Relaxed point defects in Fe3Mn2Ge3 (Cmcm)

Each is one defect in a periodic cell, named by the atoms that it adds and removes. Nearby atoms may have rearranged, and its site needn't be the most stable one. Unless it was free, the lattice is the bulk crystal's, which may come from another functional.

One interstitial H atom (Fe18Ge18HMn12, net moment 79.8 μB), relaxed in r2SCAN with the lattice free:
49
Lattice="6.1163 3.6406 4.8948 -12.2326 0 0 0 0.1677 14.5613" pbc="T T T"
Ge -6.089 0.721 1.161
Fe -8.167 0.049 2.396
Fe -4.01 0.049 2.396
H 0.028 0.049 2.396
Fe -6.089 2.002 3.515
Mn -1.371 0.899 3.622
Mn 1.427 0.899 3.622
Ge -8.497 2.212 3.63
Ge -3.68 2.212 3.63
Fe -8.182 0.074 4.821
Fe -3.996 0.074 4.821
Ge -6.089 0.767 6.005
Ge -2.381 1.526 6.056
Ge 2.436 1.526 6.056
Mn -7.488 2.839 6.064
Mn -4.689 2.839 6.064
Fe 0.028 1.736 6.171
Fe -8.151 0.104 7.249
Fe -4.027 0.104 7.249
Fe -6.089 1.987 8.383
Mn -1.382 0.962 8.49
Mn 1.437 0.962 8.49
Ge -8.491 2.259 8.49
Ge -3.686 2.259 8.49
Ge 0.028 3.017 8.525
Fe -8.181 0.133 9.676
Fe -3.996 0.133 9.676
Ge -6.089 0.839 10.856
Ge -2.377 1.581 10.915
Ge 2.432 1.581 10.915
Mn -7.496 2.887 10.898
Mn -4.681 2.887 10.898
Fe 0.028 1.787 11.026
Fe -8.151 0.161 12.104
Fe -4.027 0.161 12.104
Fe -6.089 2.119 13.222
Mn -1.38 1.018 13.35
Mn 1.435 1.018 13.35
Ge -8.493 2.325 13.333
Ge -3.684 2.325 13.333
Ge 0.028 3.067 13.391
Fe -8.182 0.191 14.532
Fe -3.996 0.191 14.532
Ge -2.375 1.647 15.758
Ge 2.43 1.647 15.758
Mn -7.498 2.944 15.757
Mn -4.679 2.944 15.757
Fe 0.028 1.919 15.864
Ge 0.028 3.139 18.242
